Relaxed structures: P-3m1 CaMg2Bi2(0001) on P63/mmc MoS2(0001)

4 cells of CaMg2Bi2(0001) on 9 of MoS2(0001), with [1-210] along [11-20]; the film is strained by +0.6% and +0.6% in the plane and −0.4% along its normal. The learned potential PET-MAD placed the film on the substrate, for up to three pairs of terminations. DFT then relaxed up to 6 Å on each side of the interface, with the rest of the substrate held and the rest of the film rigid, and the same atoms of each slab alone.

The strained slab of P-3m1 CaMg2Bi2(0001) alone (24 Bi, 12 Ca and 24 Mg atoms), relaxed in r2SCAN+rVV10:
60
Lattice="9.5243 0 0 -4.7622 8.2483 0 0 0 33.6" pbc="T T F"
Mg 1.599 2.729 6.578
Mg 6.36 2.729 6.579
Mg -0.782 6.853 6.578
Mg 3.98 6.854 6.578
Bi -0.782 4.103 7.197
Bi 3.98 4.104 7.199
Bi -3.162 8.228 7.198
Bi 1.599 8.228 7.198
Ca -0.782 1.353 9.172
Ca 3.981 1.351 9.174
Ca 1.599 5.476 9.172
Ca 6.361 5.476 9.172
Bi 1.598 2.728 11.005
Bi 6.36 2.728 11.005
Bi -0.783 6.852 11.005
Bi 3.979 6.852 11.005
Mg -0.783 4.103 11.999
Mg 3.979 4.103 11.999
Mg -3.164 8.227 11.999
Mg 1.598 8.227 11.999
Mg 1.598 2.728 13.974
Mg 6.36 2.728 13.974
Mg -0.783 6.852 13.974
Mg 3.979 6.852 13.974
Bi -0.783 4.103 14.959
Bi 3.979 4.103 14.959
Bi -3.164 8.227 14.959
Bi 1.598 8.227 14.959
Ca 3.979 1.353 16.799
Ca 8.741 1.353 16.799
Ca 1.598 5.477 16.799
Ca 6.36 5.477 16.799
Bi 1.598 2.728 18.639
Bi 6.36 2.728 18.639
Bi -0.783 6.852 18.639
Bi 3.979 6.852 18.639
Mg -0.783 4.103 19.623
Mg 3.979 4.103 19.623
Mg -3.164 8.227 19.623
Mg 1.598 8.227 19.623
Mg 1.598 2.728 21.598
Mg 6.36 2.728 21.598
Mg -0.783 6.852 21.598
Mg 3.979 6.852 21.598
Bi -0.783 4.103 22.583
Bi 3.979 4.103 22.583
Bi -3.164 8.227 22.583
Bi 1.598 8.227 22.583
Ca -0.782 1.359 24.435
Ca 3.98 1.359 24.435
Ca -3.163 5.483 24.435
Ca 1.599 5.483 24.435
Bi 1.596 2.73 26.395
Bi 6.358 2.73 26.395
Bi -0.785 6.854 26.395
Bi 3.977 6.854 26.395
Mg -0.786 4.104 26.992
Mg 3.976 4.104 26.992
Mg -3.167 8.228 26.992
Mg 1.595 8.228 26.992
